Relaxed structures: Fm-3m Al(100) on P4/mmm NbIr(110)

2 cells of Al(100) on 1 of NbIr(110), with [010] along [001]; the film is strained by +1.4% and −3.0% in the plane and +1.1% along its normal. The learned potential PET-MAD placed the film on the substrate, for up to three pairs of terminations. DFT then relaxed up to 6 Å on each side of the interface, with the rest of the substrate held and the rest of the film rigid, and the same atoms of each slab alone.

The interface (Al12Ir6Nb6), relaxed in r2SCAN+rVV10:
24
Lattice="3.857 0 0 0 4.0346 0 0 0 35.84" pbc="T T F"
Nb 0.003 2.021 6.849
Ir 1.929 0.002 6.951
Nb 0.002 0.004 8.897
Ir 1.926 2.019 8.878
Ir 1.926 0.002 10.926
Nb 3.854 2.021 10.916
Ir 1.926 2.02 12.934
Nb 3.855 0.003 12.971
Nb 3.855 2.02 14.91
Ir 1.926 0.003 14.996
Nb 3.854 0.003 16.829
Ir 1.926 2.02 17.054
Al 1.925 0.004 18.83
Al 3.854 2.021 18.81
Al 3.853 0.005 20.833
Al 1.925 2.023 20.945
Al 1.924 0.006 22.942
Al 3.853 2.023 22.951
Al 3.853 0.006 24.986
Al 1.924 2.023 24.986
Al 1.926 0.006 27.014
Al 3.854 2.023 27.014
Al 3.855 0.006 29.059
Al 1.926 2.023 29.059

The strained slab of Fm-3m Al(100) alone (Al12), relaxed in r2SCAN+rVV10:
12
Lattice="3.857 0 0 0 4.0346 0 0 0 24" pbc="T T F"
Al 1.923 0.01 6.855
Al 3.851 2.027 6.855
Al 3.851 0.01 8.915
Al 1.922 2.027 8.915
Al 1.922 0.009 10.947
Al 3.85 2.026 10.947
Al 3.85 0.009 13.014
Al 1.921 2.026 13.014
Al 1.923 0.009 15.042
Al 3.851 2.026 15.042
Al 3.852 0.009 17.088
Al 1.923 2.026 17.088
